Computed properties of PbGa2S2Se2 (Cccm)

This crystal was derived from SrGa2S2Se2 (Cccm; itself a constructed crystal) by replacing Sr by Pb.

Method
The geometry is from HSE06 (our DFT code, 420 eV cutoff) under symmetry constraints. Values from r2SCAN (our DFT code) and the machine-learned potential SevenNet-l3i5 follow a separate relaxation.

Computing times, on virtual CPUs of a shared AMD EPYC server
Method | k-points | One run
HSE06 (our DFT code) | 4×4×2 | 3 min on 2 CPUs
r2SCAN (our DFT code) | 5×5×3 | 98 s on 1 CPU
r2SCAN+rVV10 (our DFT code) | 5×5×3 | 67 s on 1 CPU
HSE12 (our DFT code) | 3×3×2 | 99 s on 2 CPUs
SevenNet-l3i5 | n/a | under 1 s on 1 CPU
One run is the wall time to compute the 14-atom cell from scratch, at fixed geometry with those k-points, plus any analysis of its bands, orbitals and charges, which differs between methods. Semilocal runs correct the energies, forces and stresses of HSE06 (our DFT code) and HSE12 (our DFT code) for a coarse k-mesh, and a single run's time leaves them out.

Spin-orbit coupling is left out of the properties listed below, though the crystal holds Pb. The formation energy's elemental references include the S8 molecule.

Structure
The crystal is orthorhombic (Cccm). Its primitive cell in POSCAR format:
PbGa2S2Se2
1.0
3.0883 -5.3049 0
3.0883 5.3049 0
0 0 10.7772
S Ga Se Pb
4 4 4 2
Direct
0.1385 0.3139 0
0.8615 0.6861 0
0.3139 0.1385 0.5
0.6861 0.8615 0.5
0.7412 0.2711 0
0.2588 0.7289 0
0.2711 0.7412 0.5
0.7289 0.2588 0.5
0 0.5 0.3303
0 0.5 0.6697
0.5 0 0.1697
0.5 0 0.8303
0 0 0.25
0 0 0.75

Properties
Property | HSE06 | r2SCAN | SevenNet-l3i5
Band gap (eV) | 2.92 | 2.50 | n/a
Formation energy (eV/atom) | −0.723 | −0.764 | −0.622
Volume per atom (Å³) | 25.22 | 25.17 | 25.91
Harmonic-mean electron mass (m_e) | n/a | 0.387 | n/a
Harmonic-mean hole mass (m_e) | n/a | 0.56 | n/a
Highest TO phonon at Γ (cm⁻¹) | 380 | 379 | 350

In HSE06 the gap is indirect. TM in the program VASP has no result, as its relaxation didn't settle in 14 steps.

Stability
At 0 K, HSE06 finds no imaginary vibration at the zone centre, though SevenNet-l3i5 finds a vibration that is very soft or unstable.